Relaxed crystal structures

NiOsIr (Imm2), relaxed in r2SCAN:
{"group": "Imm2", "cell": {"a": 2.694, "b": 3.686, "c": 7.824}, "sites": [["Ni", "2a", 0, 0, 0], ["Os", "2a", 0, 0, 0.3371], ["Ir", "2a", 0, 0, 0.6692]]}

Ni12In4N3 (Im-3m), relaxed in r2SCAN:
{"group": "Im-3m", "cell": {"a": 7.612}, "sites": [["Ni", "12e", 0.2494, 0, 0], ["Ni", "12d", 0.25, 0, 0.5], ["In", "8c", 0.25, 0.25, 0.25], ["N", "6b", 0, 0.5, 0.5]]}

Ni12Zn4N3 (Im-3m), relaxed in r2SCAN:
{"group": "Im-3m", "cell": {"a": 7.348}, "sites": [["Ni", "12e", 0.2423, 0, 0], ["Ni", "12d", 0.25, 0, 0.5], ["Zn", "8c", 0.25, 0.25, 0.25], ["N", "6b", 0, 0.5, 0.5]]}

Ni12Ga4N3 (Im-3m), relaxed in r2SCAN:
{"group": "Im-3m", "cell": {"a": 7.392}, "sites": [["Ni", "12e", 0.2455, 0, 0], ["Ni", "12d", 0.25, 0, 0.5], ["Ga", "8c", 0.25, 0.25, 0.25], ["N", "6b", 0, 0.5, 0.5]]}

Ni12Zn4C3 (Im-3m), relaxed in r2SCAN:
{"group": "Im-3m", "cell": {"a": 7.36}, "sites": [["Ni", "12e", 0.2431, 0, 0], ["Ni", "12d", 0.25, 0, 0.5], ["Zn", "8c", 0.25, 0.25, 0.25], ["C", "6b", 0, 0.5, 0.5]]}

Ni12Ga4C3 (Im-3m), relaxed in r2SCAN:
{"group": "Im-3m", "cell": {"a": 7.392}, "sites": [["Ni", "12e", 0.2461, 0, 0], ["Ni", "12d", 0.25, 0, 0.5], ["Ga", "8c", 0.25, 0.25, 0.25], ["C", "6b", 0, 0.5, 0.5]]}

Ni12Zn3GaN3 (R-3m), relaxed in r2SCAN:
{"group": "R-3m", "cell": {"a": 10.443, "c": 6.328}, "sites": [["Ni", "18h", 0.0806, 0.9194, 0.1639], ["Ni", "18g", 0.2489, 0, 0.5], ["Zn", "9d", 0.5, 0, 0.5], ["Ga", "3b", 0, 0, 0.5], ["N", "9e", 0.5, 0, 0]]}

Ni10Cu2Zn4N3 (I4/mmm), relaxed in r2SCAN:
{"group": "I4/mmm", "cell": {"a": 7.364, "c": 7.421}, "sites": [["Ni", "8i", 0.2462, 0, 0], ["Ni", "8j", 0.2507, 0.5, 0], ["Ni", "4d", 0, 0.5, 0.25], ["Cu", "4e", 0, 0, 0.232], ["Zn", "8f", 0.25, 0.25, 0.25], ["N", "2b", 0, 0, 0.5], ["N", "4c", 0, 0.5, 0]]}

Ni5CuZn2N (P4/mmm), relaxed in r2SCAN:
{"group": "P4/mmm", "cell": {"a": 5.104, "c": 3.688}, "sites": [["Ni", "4j", 0.2572, 0.2572, 0], ["Ni", "1b", 0, 0, 0.5], ["Cu", "1d", 0.5, 0.5, 0.5], ["Zn", "2e", 0, 0.5, 0.5], ["N", "1a", 0, 0, 0]]}

Ni14CuZn5N4 (P4/m), relaxed in r2SCAN:
{"group": "P4/m", "cell": {"a": 8.223, "c": 3.718}, "sites": [["Ni", "4j", 0.191, 0.9039, 0], ["Ni", "4j", 0.5984, 0.7041, 0], ["Ni", "2e", 0, 0.5, 0], ["Ni", "4k", 0.3957, 0.7984, 0.5], ["Cu", "1b", 0, 0, 0.5], ["Zn", "4k", 0.296, 0.0973, 0.5], ["Zn", "1d", 0.5, 0.5, 0.5], ["N", "4j", 0.392, 0.8024, 0]]}

Ni14IrZn5N4 (P4/m), relaxed in r2SCAN:
{"group": "P4/m", "cell": {"a": 8.274, "c": 3.723}, "sites": [["Ni", "4j", 0.1932, 0.9024, 0], ["Ni", "4j", 0.598, 0.7011, 0], ["Ni", "2e", 0, 0.5, 0], ["Ni", "4k", 0.3937, 0.8029, 0.5], ["Ir", "1b", 0, 0, 0.5], ["Zn", "4k", 0.2996, 0.0997, 0.5], ["Zn", "1d", 0.5, 0.5, 0.5], ["N", "4j", 0.3961, 0.801, 0]]}

Ni14RuZn5N4 (P4/m), relaxed in r2SCAN:
{"group": "P4/m", "cell": {"a": 8.27, "c": 3.721}, "sites": [["Ni", "4j", 0.1925, 0.9021, 0], ["Ni", "4j", 0.5978, 0.7012, 0], ["Ni", "2e", 0, 0.5, 0], ["Ni", "4k", 0.3938, 0.8018, 0.5], ["Ru", "1b", 0, 0, 0.5], ["Zn", "4k", 0.3002, 0.0994, 0.5], ["Zn", "1d", 0.5, 0.5, 0.5], ["N", "4j", 0.3957, 0.8011, 0]]}
